Relaxed point defects in CaSrSiO4 (Pnma)

Each is one defect in a periodic cell, named by the atoms that it adds and removes. Nearby atoms may have rearranged, and its site needn't be the most stable one. Unless it was free, the lattice is the bulk crystal's, which may come from another functional.

Si in place of one O atom (Ca16O63Si17Sr16, charge -2), loosely relaxed in r2SCAN:
112
Lattice="0 -7.0162 -10.171 0 7.0162 -10.171 11.7301 -7.0162 0" pbc="T T T"
Ca 0.129 -0.025 -20.234
O 7.738 -3.967 -19.318
Ca 6.027 -3.507 -17.783
Sr 9.285 -5.223 -17.617
Sr 2.659 -2.194 -17.589
O 9.952 -7.534 -16.85
O 0.428 -1.958 -16.672
O 0.054 2.103 -16.686
O 6.857 -5.302 -16.452
O 6.423 -1.704 -16.441
O 4.347 -3.237 -16.111
O 4.119 -0.612 -15.951
Ca 0.147 0.091 -15.554
Si 5.049 -1.855 -15.543
Sr 3.354 -5.318 -15.302
Ca 11.571 -3.398 -15.15
Sr 8.412 -1.693 -15.107
Si 6.946 -5.284 -14.829
O 7.719 -6.601 -14.218
O 7.727 -3.964 -14.234
O 5.468 -5.297 -14.076
O 10.75 -8.7 -14.013
O 5.279 -1.871 -13.937
O 11.282 -5.296 -13.846
O 1.805 -3.939 -13.77
O 1.835 0.451 -13.811
O 1.773 3.093 -13.797
Si 1.051 1.746 -13.175
Si 1.064 -5.258 -13.11
Sr 2.634 -1.721 -12.927
Ca 5.97 -7.065 -12.676
Ca 5.95 -0.015 -12.691
Sr 9.225 -5.255 -12.621
Ca 5.997 -3.557 -12.607
Si 10.681 -8.697 -12.394
Si 10.683 -1.695 -12.265
O 9.892 -10.014 -11.791
O 9.934 -7.408 -11.698
O 9.943 -3.047 -11.684
O 0.468 -1.701 -11.723
O 9.935 -0.402 -11.591
O 0.476 5.279 -11.63
O 1.009 -5.238 -11.497
O 1.004 1.742 -11.539
O 6.98 -5.317 -11.407
O 6.863 1.736 -11.371
O 6.358 -8.838 -11.253
O 4.153 -7.482 -11.233
O 4.087 -3.03 -11.246
O 6.368 -1.745 -11.196
O 4.105 -0.413 -11.248
Si 4.842 -8.821 -10.566
Si 4.835 -1.731 -10.578
Sr 3.346 -5.254 -10.421
Ca 11.661 -10.475 -10.306
Sr 3.32 1.736 -10.298
Ca 0.012 -0.008 -10.203
Ca 0.054 3.499 -10.2
Sr 8.451 -8.756 -10.022
Sr 8.488 -1.75 -9.975
Si 6.97 -5.282 -9.777
Si 6.95 1.739 -9.743
O 5.446 -5.204 -9.202
O 7.638 -6.614 -9.103
O 7.716 -3.958 -9.144
O 7.678 0.416 -9.104
O 5.44 1.767 -9.053
O 11.117 -12.219 -9.01
O 4.935 -8.903 -8.946
O 10.78 -1.886 -8.861
O 4.849 -1.724 -8.95
O 10.698 -8.633 -8.84
O 11.259 -5.279 -8.743
O 1.78 0.385 -8.673
O 1.818 2.981 -8.72
O 1.37 -3.537 -8.632
Si 2.323 -6.498 -8.06
Si 0.763 -4.957 -8.013
Si 1.027 1.707 -8.049
Ca 5.503 -6.974 -7.681
Ca 5.784 -3.542 -7.669
Sr 2.539 -1.728 -7.665
Ca 5.89 0.002 -7.623
Sr 9.094 -5.289 -7.505
Si 10.637 -8.668 -7.212
Si 10.689 -1.874 -7.238
O 9.761 -9.916 -6.62
O 9.867 -3.147 -6.587
O 9.946 -7.329 -6.533
O 0.393 -1.698 -6.473
O 1.002 1.758 -6.419
O 6.722 -5.259 -6.305
O 6.348 -1.777 -6.233
O 4.074 -3.054 -6.075
O 4.12 -0.42 -6.075
Si 4.875 -1.757 -5.48
Sr 3.341 -5.318 -5.259
Ca 11.725 -6.978 -5.071
Ca 11.64 -3.53 -5.024
Sr 8.456 -1.743 -5.001
Si 6.881 -5.246 -4.686
O 7.695 -6.53 -4.054
O 7.653 -3.924 -4.075
O 5.409 -5.275 -3.927
O 4.986 -1.751 -3.855
O 10.703 -8.65 -3.72
O 11.277 -5.274 -3.601
O 1.824 0.436 -3.562
Sr 2.605 -1.77 -2.66
Ca 5.89 -3.524 -2.535
Sr 9.164 -5.254 -2.378
O 4.071 -3.103 -1.063

Si in place of one O atom (Ca16O63Si17Sr16, charge +3, atomic moments summing to 0.5 μB), loosely relaxed in r2SCAN:
112
Lattice="0 -7.0162 -10.171 0 7.0162 -10.171 11.7301 -7.0162 0" pbc="T T T"
O 7.612 -3.958 -19.341
Sr 2.362 -1.969 -17.984
Ca 5.88 -3.573 -17.821
Sr 9.094 -5.242 -17.666
O 9.916 -7.385 -16.776
O 0.453 -1.689 -16.669
O 0.97 1.795 -16.557
O 6.778 -5.261 -16.466
O 4.023 -2.872 -16.436
O 6.509 -1.999 -16.278
Si 4.973 -1.708 -15.8
Sr 3.24 -5.249 -15.401
Ca 11.7 -10.483 -15.225
Ca 11.67 -6.97 -15.229
Si 6.847 -5.279 -14.84
Sr 8.537 -1.909 -14.839
O 7.586 -6.606 -14.212
O 5.334 -5.234 -14.16
O 4.811 -1.534 -14.21
O 7.625 -4.007 -14.142
O 10.777 -8.757 -13.954
O 11.244 -5.213 -13.82
O 1.779 0.457 -13.785
O 1.78 -3.948 -13.725
O 1.804 3.086 -13.73
Si 0.983 -5.262 -13.133
Si 1.02 1.766 -13.128
Sr 2.549 -1.717 -12.865
Ca 5.79 -7.018 -12.761
Ca 5.836 0.033 -12.77
Ca 5.839 -3.538 -12.688
Sr 9.135 -5.324 -12.578
Si 10.7 -8.789 -12.333
Si 10.688 -1.769 -12.293
O 9.941 -10.113 -11.712
O 9.924 -7.48 -11.713
O 9.906 -3.093 -11.708
O 9.863 -0.468 -11.706
O 0.46 -1.778 -11.61
O 0.895 -5.292 -11.498
O 0.942 1.726 -11.504
O 0.431 5.29 -11.546
O 6.754 1.739 -11.405
O 6.616 -5.365 -11.272
O 6.319 -1.741 -11.344
O 6.253 -8.697 -11.231
O 3.986 -7.352 -11.2
O 4.069 -3.052 -11.239
O 4.065 -0.426 -11.239
O 3.993 4.04 -10.983
Si 4.767 -8.633 -10.561
Si 4.831 -1.731 -10.606
Sr 3.188 -5.137 -10.481
Sr 3.269 1.712 -10.314
Ca 11.671 -10.516 -10.175
Sr 8.436 -8.833 -10.155
Ca 11.69 -7.059 -10.187
Ca 11.548 0.03 -10.207
Ca 0.001 3.469 -10.229
Sr 8.373 -1.785 -10.054
Si 6.858 1.721 -9.781
Si 6.923 -5.429 -9.689
O 7.639 0.415 -9.159
O 7.894 -6.609 -9.141
O 7.489 -4.008 -9.118
O 5.366 1.725 -9.054
O 4.907 -1.778 -8.98
O 4.903 -8.403 -8.888
O 10.648 -8.821 -8.849
O 5.486 -5.716 -8.754
O 11.266 -5.288 -8.801
O 10.793 -1.75 -8.838
O 11.229 -12.283 -8.724
O 1.802 -3.998 -8.713
O 1.772 0.381 -8.663
O 1.785 2.995 -8.707
Si 4.353 -6.875 -8.201
Si 1.011 1.696 -8.062
Si 0.98 -5.227 -8.004
Sr 2.521 -1.756 -7.725
Sr 9.295 -5.015 -7.586
Ca 5.797 -3.522 -7.58
Ca 5.835 -0.032 -7.622
Si 10.539 -8.772 -7.225
Si 10.682 -1.679 -7.212
Ca 7.241 -7.126 -6.99
O 9.636 -7.485 -6.655
O 9.928 -2.984 -6.566
O 0.32 -1.658 -6.555
O 9.87 -10.101 -6.519
O 4.671 -7.267 -6.532
O 0.884 1.774 -6.44
O 7.031 -5.006 -6.264
O 6.269 -1.781 -6.165
O 3.996 -3.068 -6.106
O 4.019 -0.433 -6.097
Si 4.767 -1.757 -5.465
Sr 3.29 -5.221 -5.176
Ca 11.65 -6.974 -5.096
Ca 0.02 -3.463 -5.094
Sr 8.403 -1.74 -4.947
Si 6.948 -5.132 -4.642
O 7.639 -6.567 -4.201
O 5.42 -5.177 -4.019
O 7.675 -3.881 -3.884
O 4.831 -1.773 -3.835
O 10.843 -8.763 -3.741
O 11.215 -5.235 -3.659
O 1.738 0.442 -3.608
Sr 2.504 -1.723 -2.657
Ca 5.805 -3.485 -2.471
Sr 9.13 -5.257 -2.391

Si in place of one O atom (Ca16O63Si17Sr16, charge +1, atomic moments summing to 0.4 μB), loosely relaxed in r2SCAN:
112
Lattice="0 -7.0162 -10.171 0 7.0162 -10.171 11.7301 -7.0162 0" pbc="T T T"
O 7.733 -3.968 -19.339
Si 1.572 -0.243 -18.221
Sr 3.124 -2.485 -18.007
Ca 6.181 -3.515 -17.695
Sr 9.154 -5.214 -17.629
O 0.624 -1.32 -17.085
O 9.912 -7.424 -16.792
O 0.378 1.982 -16.521
O 6.882 -5.336 -16.45
O 6.415 -1.707 -16.328
O 4.074 -0.585 -16.23
O 4.333 -3.243 -16.134
Si 4.945 -1.809 -15.585
Sr 3.353 -5.368 -15.314
Ca 0.097 -3.483 -15.263
Ca 11.595 -6.892 -15.198
Ca 11.616 -3.379 -15.134
Sr 8.452 -1.697 -15.09
Si 6.95 -5.304 -14.824
O 7.738 -6.607 -14.198
O 7.683 -3.958 -14.227
O 5.452 -5.333 -14.124
O 10.817 -8.758 -14.004
O 5.008 -1.765 -13.967
O 1.851 -3.932 -13.762
O 1.754 0.479 -13.797
O 1.802 3.114 -13.755
O 11.24 -5.194 -13.739
Si 1.064 -5.233 -13.124
Si 1.04 1.805 -13.115
Sr 2.609 -1.713 -12.887
Ca 5.925 -7.055 -12.705
Ca 5.871 -3.549 -12.705
Ca 5.904 -0.007 -12.69
Sr 9.13 -5.242 -12.532
Si 10.717 -8.746 -12.371
Si 10.615 -1.708 -12.328
O 9.966 -10.064 -11.743
O 9.94 -7.444 -11.744
O 9.887 -3.038 -11.704
O 0.49 -1.713 -11.679
O 9.808 -0.401 -11.73
O 0.386 5.336 -11.645
O 0.987 -5.232 -11.496
O 1.006 1.785 -11.49
O 6.811 -5.27 -11.37
O 6.775 1.759 -11.379
O 6.398 -8.827 -11.345
O 6.295 -1.794 -11.275
O 4.027 -3.108 -11.196
O 4.057 -0.466 -11.223
O 4.175 -7.452 -11.141
Si 4.943 -8.79 -10.566
Si 4.798 -1.788 -10.579
Sr 3.31 -5.273 -10.287
Sr 3.313 1.679 -10.326
Ca 11.716 -7.001 -10.228
Ca 0.035 -3.431 -10.239
Ca 0.002 3.56 -10.194
Sr 8.466 -8.767 -10.061
Sr 8.366 -1.752 -10.069
Si 6.89 1.761 -9.753
Si 6.893 -5.268 -9.745
O 7.671 -6.577 -9.127
O 7.649 -3.94 -9.125
O 7.616 0.424 -9.131
O 5.388 -5.269 -9.047
O 4.865 -1.769 -8.953
O 10.661 -1.657 -8.962
O 5.407 1.833 -8.997
O 11.078 -12.138 -8.891
O 5.172 -8.837 -8.95
O 10.793 -8.732 -8.863
O 11.226 -5.281 -8.769
O 1.763 2.939 -8.778
O 1.745 0.344 -8.67
O 1.727 -4.068 -8.601
Si 0.993 1.673 -8.076
Si 0.692 -5.151 -7.931
Sr 2.537 -1.805 -7.722
Ca 5.858 -7.022 -7.607
Ca 5.843 -3.51 -7.631
Ca 5.839 -0.007 -7.631
Sr 9.152 -5.222 -7.506
Si 10.708 -1.622 -7.353
Si 10.666 -8.712 -7.234
O 9.824 -9.981 -6.619
O 9.951 -7.363 -6.61
O 10.215 -3.001 -6.641
O 0.426 -1.739 -6.503
O 0.997 1.788 -6.446
O 6.801 -5.255 -6.319
O 6.317 -1.766 -6.185
O 4.064 -3.113 -6.111
O 4.041 -0.483 -6.13
Si 4.813 -1.786 -5.484
Sr 3.266 -5.309 -5.254
Ca -0.001 0.043 -5.099
Sr 8.449 -1.758 -4.993
Si 6.867 -5.256 -4.695
O 7.656 -6.543 -4.05
O 7.619 -3.921 -4.084
O 5.362 -5.289 -4
O 4.877 -1.76 -3.857
O 10.701 -8.663 -3.773
O 11.294 -5.193 -3.664
O 1.799 0.442 -3.555
Ca 5.813 -3.532 -2.567
Sr 2.579 -1.736 -2.572
Sr 9.117 -5.196 -2.457
O 4.087 -3.068 -0.945
Ca 11.525 -6.904 -0.152

Si in place of one O atom (Ca16O63Si17Sr16, charge +5, atomic moments summing to 0.2 μB), loosely relaxed in r2SCAN:
112
Lattice="0 -7.0162 -10.171 0 7.0162 -10.171 11.7301 -7.0162 0" pbc="T T T"
O 7.608 -3.896 -19.361
Sr 2.622 -2.023 -18.315
Sr 9.08 -5.279 -17.848
Ca 5.86 -3.429 -17.802
Si 10.93 -8.568 -17.324
O 9.959 -7.386 -16.804
O 1.349 1.444 -16.608
O 6.914 -5.134 -16.515
O 3.851 -3.019 -16.391
O 0.698 -1.251 -16.397
O 5.914 -1.451 -16.32
O 3.246 -0.468 -16.04
Si 1.65 -0.022 -15.89
Si 4.471 -1.736 -15.621
Sr 3.341 -5.271 -15.397
Ca 0.171 -3.479 -15.2
Sr 8.311 -1.742 -15.228
Ca 11.371 -3.355 -14.961
Si 7.035 -5.215 -14.896
Ca 10.201 -6.9 -14.58
O 7.938 -6.509 -14.355
O 1.454 0.339 -14.281
O 5.53 -5.331 -14.226
O 7.703 -3.88 -14.183
O 10.578 -9.007 -13.986
O 4.637 -1.755 -14.027
O 1.703 3.009 -13.865
O 11.107 -5.141 -13.708
O 1.923 -3.942 -13.711
Si 0.943 1.692 -13.282
Si 1.139 -5.252 -13.101
Ca 5.959 -7.06 -12.795
Ca 5.77 -3.542 -12.773
Ca 5.889 -0.025 -12.755
Sr 2.542 -1.765 -12.694
Si 10.582 -8.891 -12.362
Sr 9.021 -5.035 -12.276
Si 10.706 -1.602 -12.21
O 9.889 -7.456 -11.93
O 0.368 -1.827 -11.715
O 1.133 1.402 -11.723
O 9.854 -10.152 -11.633
O 9.969 -2.939 -11.595
O 0.509 5.332 -11.608
O 1.086 -5.282 -11.477
O 10.002 -0.308 -11.495
O 6.363 -8.799 -11.352
O 6.766 -5.262 -11.408
O 6.37 -1.789 -11.381
O 6.751 1.753 -11.435
O 4.158 -7.433 -11.294
O 4.077 -3.041 -11.187
O 4.118 -0.427 -11.241
Si 4.876 -8.758 -10.642
Si 4.899 -1.736 -10.622
Sr 3.432 -5.254 -10.376
Ca 11.689 -7.107 -10.255
Ca 0.022 -3.593 -10.339
Sr 3.324 1.709 -10.347
Ca 0.044 3.553 -10.182
Sr 8.407 -8.796 -10.105
Ca 0.138 -6.907 -10.121
Sr 8.38 -1.665 -10.065
Si 6.946 -5.228 -9.79
Si 6.83 1.812 -9.812
O 7.713 -6.557 -9.168
O 7.789 -3.937 -9.202
O 7.599 0.486 -9.2
O 5.467 -5.18 -9.072
O 5.357 1.842 -9.055
O 10.746 -9.013 -8.973
O 4.957 -8.722 -9.005
O 5.032 -1.686 -9.003
O 11.24 -5.302 -8.878
O 1.789 2.919 -8.762
O 2.073 -4.028 -8.685
O 11.388 -1.616 -8.69
O 1.692 0.302 -8.699
O 11.419 -12.152 -8.542
Si 0.98 1.649 -8.099
Sr 2.744 -1.722 -7.943
Ca 5.884 -6.939 -7.769
Si 0.92 -4.526 -7.704
Ca 5.935 -3.427 -7.723
Ca 5.872 0.109 -7.653
Sr 9.264 -5.275 -7.553
Si 10.712 -9.178 -7.376
O 0.469 -3.034 -6.945
O 9.692 -10.185 -6.598
O 10.519 -7.752 -6.636
O 10.322 -2.97 -6.639
O 0.9 1.736 -6.471
O 6.895 -5.236 -6.361
O 4.123 -2.954 -6.292
O 6.353 -1.662 -6.264
O 4.067 -0.37 -6.185
Si 4.854 -1.666 -5.572
Sr 8.387 -2.082 -5.204
Sr 3.496 -4.796 -5.122
Ca 0.028 0.111 -4.998
Si 6.957 -5.313 -4.733
O 7.72 -6.625 -4.121
O 7.692 -4.007 -4.071
O 5.455 -5.321 -4.038
O 4.91 -1.806 -3.953
O 10.672 -8.575 -3.678
O 11.352 -5.191 -3.602
O 1.85 0.443 -3.603
Sr 2.62 -1.701 -2.653
Ca 5.911 -3.533 -2.559
Sr 9.154 -5.288 -2.428
O 4.055 -3.053 -1.038

Si in place of one O atom (Ca16O63Si17Sr16, charge -1, atomic moments summing to 0.4 μB), loosely relaxed in r2SCAN:
112
Lattice="0 -7.0162 -10.171 0 7.0162 -10.171 11.7301 -7.0162 0" pbc="T T T"
O 7.738 -3.965 -19.311
Ca 6.025 -3.505 -17.779
Sr 2.677 -2.194 -17.66
Sr 9.255 -5.239 -17.617
O 9.924 -7.516 -16.823
O 0.47 -1.817 -16.672
O 0.181 1.994 -16.619
O 6.855 -5.297 -16.454
O 6.383 -1.695 -16.419
O 4.302 -3.232 -16.141
O 4.045 -0.612 -15.998
Si 4.987 -1.846 -15.556
Ca 11.708 -6.956 -15.346
Sr 3.359 -5.329 -15.296
Ca 11.698 -10.522 -15.223
Ca 11.585 -3.408 -15.151
Sr 8.418 -1.701 -15.134
Si 6.95 -5.284 -14.831
O 7.732 -6.599 -14.223
O 7.724 -3.959 -14.238
O 5.471 -5.298 -14.077
O 10.741 -8.712 -13.99
O 5.186 -1.853 -13.946
O 11.261 -5.261 -13.79
O 1.822 -3.935 -13.757
O 1.796 0.457 -13.808
O 1.78 3.095 -13.789
Si 1.057 -5.248 -13.116
Si 1.048 1.766 -13.149
Sr 2.632 -1.713 -12.916
Ca 5.98 -7.075 -12.688
Ca 5.946 -0.012 -12.691
Sr 9.194 -5.248 -12.581
Ca 6.001 -3.534 -12.639
Si 10.677 -8.716 -12.366
Si 10.677 -1.703 -12.278
O 9.895 -10.033 -11.764
O 9.932 -7.418 -11.688
O 9.929 -3.04 -11.675
O 0.466 -1.716 -11.704
O 9.941 -0.398 -11.608
O 0.469 5.273 -11.639
O 0.997 -5.236 -11.498
O 1.016 1.752 -11.518
O 6.934 -5.306 -11.4
O 6.865 1.739 -11.374
O 6.36 -8.839 -11.252
O 4.101 -3.029 -11.256
O 4.16 -7.475 -11.24
O 6.374 -1.741 -11.209
O 4.104 -0.414 -11.246
Si 4.845 -8.816 -10.57
Si 4.845 -1.728 -10.582
Sr 3.382 -5.229 -10.531
Ca 11.669 -10.48 -10.275
Sr 3.327 1.733 -10.298
Ca 0.015 -0.005 -10.203
Ca 0.04 3.507 -10.199
Ca 0.093 -7.026 -10.131
Sr 8.449 -8.756 -10.015
Sr 8.485 -1.746 -9.975
Si 6.946 -5.277 -9.77
Si 6.951 1.743 -9.745
O 5.42 -5.201 -9.186
O 7.621 -6.608 -9.097
O 7.704 -3.958 -9.139
O 7.682 0.422 -9.104
O 4.857 -1.73 -8.955
O 5.443 1.772 -9.05
O 11.147 -12.241 -8.95
O 4.925 -8.894 -8.946
O 10.814 -1.821 -8.856
O 10.736 -8.675 -8.847
O 11.255 -5.279 -8.744
O 1.78 0.384 -8.666
O 1.809 2.981 -8.724
O 1.45 -3.633 -8.62
Si 2.425 -6.489 -8.174
Si 0.78 -4.999 -7.976
Si 1.023 1.704 -8.05
Ca 5.547 -6.98 -7.674
Ca 5.794 -3.532 -7.668
Sr 2.551 -1.732 -7.678
Ca 5.889 0.001 -7.624
Sr 9.106 -5.278 -7.499
Si 10.661 -8.692 -7.219
Si 10.715 -1.813 -7.234
O 9.811 -9.959 -6.62
O 9.951 -7.355 -6.562
O 9.945 -3.124 -6.596
O 0.414 -1.714 -6.475
O 1.006 1.775 -6.42
O 6.717 -5.267 -6.313
O 6.345 -1.78 -6.233
O 4.072 -3.067 -6.081
O 4.111 -0.433 -6.082
Si 4.869 -1.766 -5.484
Sr 3.319 -5.299 -5.241
Ca 11.722 -6.978 -5.076
Sr 8.443 -1.766 -5.004
Si 6.872 -5.257 -4.693
O 7.681 -6.546 -4.065
O 7.644 -3.936 -4.084
O 5.395 -5.282 -3.94
O 4.982 -1.76 -3.859
O 10.698 -8.663 -3.732
O 11.28 -5.246 -3.626
O 1.815 0.441 -3.557
Sr 2.604 -1.764 -2.66
Ca 5.886 -3.529 -2.533
Sr 9.16 -5.251 -2.409
O 4.067 -3.097 -1.06

Si in place of one Sr atom (Ca16O64Si17Sr15, charge +2), loosely relaxed in r2SCAN:
112
Lattice="0 -7.0162 -10.171 0 7.0162 -10.171 11.7301 -7.0162 0" pbc="T T T"
Ca 0.018 0.039 -20.161
O 7.678 -4.023 -19.364
Sr 2.617 -1.799 -17.894
Ca 5.884 -3.557 -17.785
Sr 9.124 -5.268 -17.635
O 9.923 -7.457 -16.704
O 0.443 -1.771 -16.73
O 6.819 -5.355 -16.476
O 6.32 -1.81 -16.377
O 4.079 -3.179 -16.277
O 4.04 -0.541 -16.3
Si 4.813 -1.824 -15.672
Ca 0.098 -0.016 -15.376
Sr 3.259 -5.304 -15.306
Sr 8.341 -1.707 -15.104
Si 6.908 -5.314 -14.85
O 7.691 -3.988 -14.261
O 7.686 -6.633 -14.231
O 5.414 -5.32 -14.135
O 2.382 0.84 -14.064
O 11.585 -5.232 -13.968
O 4.885 -1.841 -14.038
O 10.933 -8.697 -13.934
O 1.713 -3.946 -13.671
Si 1.333 1.862 -13.268
Si 0.905 -5.24 -13.05
Sr 2.571 -1.79 -12.885
Ca 5.591 -0.013 -12.754
Ca 5.922 -7.056 -12.683
Sr 9.23 -5.268 -12.672
Ca 5.89 -3.525 -12.719
Si 10.751 -8.773 -12.308
Si 10.71 -1.697 -12.281
O 9.948 -10.093 -11.74
O 9.986 -7.439 -11.713
O 9.976 -3.061 -11.709
O 9.894 -0.394 -11.701
O 1.208 1.845 -11.672
O 0.499 -1.767 -11.541
O 0.454 5.352 -11.515
O 0.804 -5.251 -11.412
O 6.92 -5.286 -11.443
O 6.676 1.675 -11.388
O 6.296 -8.857 -11.279
O 4.042 -3.085 -11.262
O 6.245 -1.695 -11.309
O 4.092 -7.463 -11.198
O 3.923 -0.463 -11.187
O 3.973 3.943 -11.163
Si 4.804 -8.801 -10.556
Si 4.752 -1.76 -10.596
Sr 3.299 -5.27 -10.442
Ca 11.712 -6.998 -10.175
Sr 3.301 1.752 -10.188
Ca 0.004 3.552 -10.157
Sr 8.417 -8.787 -10.078
Sr 8.384 -1.783 -10.106
Ca 0.041 -3.489 -10.046
Si 6.906 -5.304 -9.811
Si 6.868 1.672 -9.758
O 7.656 -6.607 -9.152
O 5.373 -5.327 -9.198
O 7.591 -3.952 -9.153
O 7.655 0.37 -9.126
O 4.827 -1.767 -8.965
O 5.398 1.675 -8.995
O 4.905 -8.833 -8.942
O 10.717 -8.749 -8.843
O 11.224 -5.238 -8.761
O 10.704 -1.728 -8.831
O 2.032 -3.897 -8.693
O 1.739 0.456 -8.663
O 1.754 3.079 -8.659
O 2.012 -6.55 -8.62
O 11.614 -12.218 -7.979
Si 0.984 1.776 -8.028
Si 1.522 -5.199 -7.85
Ca 5.697 -3.586 -7.768
Sr 2.509 -1.669 -7.788
Ca 5.733 -7.047 -7.655
Ca 5.843 -0.094 -7.576
Sr 9.076 -5.25 -7.53
Si 10.613 -8.716 -7.216
Si 10.644 -1.764 -7.203
O 9.865 -10.035 -6.565
O 9.87 -7.406 -6.562
O 9.885 -3.076 -6.563
O 0.407 -1.712 -6.555
O 6.612 -5.23 -6.426
O 0.924 1.76 -6.402
O 2.046 -5.119 -6.224
O 6.139 -1.965 -6.171
O 3.917 -0.638 -6.05
O 3.837 -3.327 -5.794
Si 4.704 -1.905 -5.375
Ca 11.689 -10.422 -5.165
Ca 11.706 -6.977 -5.081
Ca 11.725 -3.512 -5.086
Sr 8.349 -1.815 -4.969
Si 3.184 -4.751 -4.949
Si 6.506 -5.219 -4.827
O 4.792 -5.156 -4.325
O 7.173 -6.533 -4.123
O 7.247 -3.959 -4.089
O 2.155 -3.84 -3.848
O 4.836 -1.799 -3.771
O 10.853 -8.765 -3.741
O 11.158 -5.242 -3.634
O 1.702 0.471 -3.49
Sr 2.549 -1.619 -2.576
Sr 8.977 -5.259 -2.48
Ca 5.694 -3.553 -2.464

Si in place of one Ca atom (Ca15O64Si17Sr16, charge +2), loosely relaxed in r2SCAN:
112
Lattice="0 -7.0162 -10.171 0 7.0162 -10.171 11.7301 -7.0162 0" pbc="T T T"
O 7.66 -3.944 -19.321
Sr 2.613 -1.797 -17.969
Ca 5.86 -3.51 -17.782
Sr 9.121 -5.26 -17.712
O 9.993 -7.367 -16.796
O 0.845 1.541 -16.827
O 0.523 -1.708 -16.697
O 6.858 -5.255 -16.477
O 4.031 -3.079 -16.262
O 6.311 -1.755 -16.345
O 4.041 -0.437 -16.321
Si 4.799 -1.75 -15.661
Sr 3.285 -5.291 -15.288
Ca 11.723 -7.017 -15.214
Sr 8.433 -1.741 -15.156
Si 6.944 -5.254 -14.85
O 7.726 -6.565 -14.229
O 5.439 -5.267 -14.152
O 7.698 -3.927 -14.216
O 10.77 -8.787 -13.968
O 4.874 -1.733 -14.034
O 11.254 -5.225 -13.826
O 1.765 3.111 -13.753
O 1.785 0.471 -13.707
O 1.73 -4.065 -13.413
Si 1.017 1.793 -13.101
Si 0.917 -5.434 -13.03
Sr 2.578 -1.761 -12.809
Ca 5.926 -7.041 -12.736
Ca 5.88 -3.492 -12.729
Ca 5.85 0.005 -12.716
Sr 9.167 -5.195 -12.543
Si 10.676 -8.748 -12.339
Si 10.824 -1.536 -12.079
O 9.902 -10.065 -11.72
O 9.938 -7.421 -11.715
O 0.44 -1.763 -11.616
O 10.059 -2.852 -11.513
O 0.92 1.837 -11.476
O 0.702 -5.679 -11.381
O 6.811 -5.253 -11.405
O 6.801 1.746 -11.388
O 6.351 -8.797 -11.296
O 6.365 -1.745 -11.266
O 4.114 -7.457 -11.232
O 4.093 -3.077 -11.201
O 4.073 -0.451 -11.195
O 10.252 -0.183 -11.23
O 0.57 5.638 -11.222
Si 4.856 -8.78 -10.587
Si 4.856 -1.758 -10.57
Sr 3.319 -5.287 -10.444
Ca 11.655 -10.569 -10.282
Sr 3.302 1.738 -10.293
Ca -0.001 -0.001 -10.174
Sr 8.428 -8.758 -10.056
Ca 0.075 3.548 -10.066
Sr 8.407 -1.735 -9.904
Si 6.873 -5.264 -9.778
Si 6.874 1.76 -9.76
O 7.657 -6.571 -9.154
O 11.163 -12.658 -9.122
O 1.48 -6.833 -9.114
O 5.364 -5.278 -9.082
O 7.635 -3.944 -9.148
O 7.616 0.436 -9.115
O 5.379 1.776 -9.052
O 4.928 -8.766 -8.959
O 11.034 -1.33 -8.966
O 10.81 -8.856 -8.873
O 4.917 -1.769 -8.944
O 1.671 -4.163 -8.831
O 11.288 -5.256 -8.733
O 1.792 0.403 -8.633
O 1.828 3.046 -8.626
Si 0.908 -5.479 -8.264
Si 1.052 1.73 -8.01
Sr 2.561 -1.824 -7.804
Ca 5.882 -7.026 -7.632
Ca 5.849 -3.53 -7.619
Ca 5.803 0.019 -7.613
Sr 9.151 -5.258 -7.539
Si 10.814 -1.582 -7.318
Si 10.714 -8.813 -7.247
O 9.996 -2.949 -6.948
O 9.966 -10.131 -6.596
O 9.944 -7.492 -6.642
O 0.477 -1.795 -6.522
O 0.957 1.768 -6.381
O 6.856 -5.287 -6.314
O 6.29 -1.754 -6.196
O 4.032 -3.094 -6.133
O 4.004 -0.455 -6.119
Si 4.785 -1.767 -5.498
Sr 3.298 -5.279 -5.193
Ca 0.001 -3.51 -5.09
Sr 8.445 -1.731 -5.06
Ca 0.005 -0.004 -5.134
Ca 0.002 3.507 -5.086
Si 6.931 -5.271 -4.687
O 7.699 -3.941 -4.086
O 7.689 -6.584 -4.027
O 5.419 -5.266 -4.004
O 4.871 -1.766 -3.871
O 11.206 -5.312 -3.649
O 1.737 0.351 -3.552
O 10.887 -8.558 -3.517
Ca 5.869 -3.511 -2.566
Sr 2.606 -1.757 -2.636
Sr 9.117 -5.222 -2.378
O 4.069 -3.076 -1.027
Si 0.001 -0.002 -0.001
